Relaxed crystal structures

HgGa4As4S (R3m), relaxed in r2SCAN+rVV10:
{"group": "R3m", "cell": {"a": 4.006, "c": 49.661}, "sites": [["Hg", "3a", 0, 0, 0], ["Ga", "3a", 0, 0, 0.1982], ["Ga", "3a", 0, 0, 0.4004], ["Ga", "3a", 0, 0, 0.5967], ["Ga", "3a", 0, 0, 0.7993], ["As", "3a", 0, 0, 0.0511], ["As", "3a", 0, 0, 0.2475], ["As", "3a", 0, 0, 0.4497], ["As", "3a", 0, 0, 0.8486], ["S", "3a", 0, 0, 0.6427]]}

AgGaTeS (Cc), relaxed in r2SCAN+rVV10:
{"group": "Cc", "cell": {"a": 8.519, "b": 8.545, "c": 6.87, "beta": 125.84}, "sites": [["Ag", "4a", 0, 0.152, 0], ["Ga", "4a", 0.0377, 0.3894, 0.5004], ["Te", "4a", 0.1611, 0.1314, 0.7473], ["S", "4a", 0.1377, 0.3969, 0.253]]}

HgGa2S4 (I-4), relaxed in r2SCAN+rVV10:
{"group": "I-4", "cell": {"a": 5.544, "c": 10.194}, "sites": [["Hg", "2a", 0, 0, 0], ["Ga", "2b", 0, 0, 0.5], ["Ga", "2c", 0, 0.5, 0.25], ["S", "8g", 0.2276, 0.2304, 0.638]]}
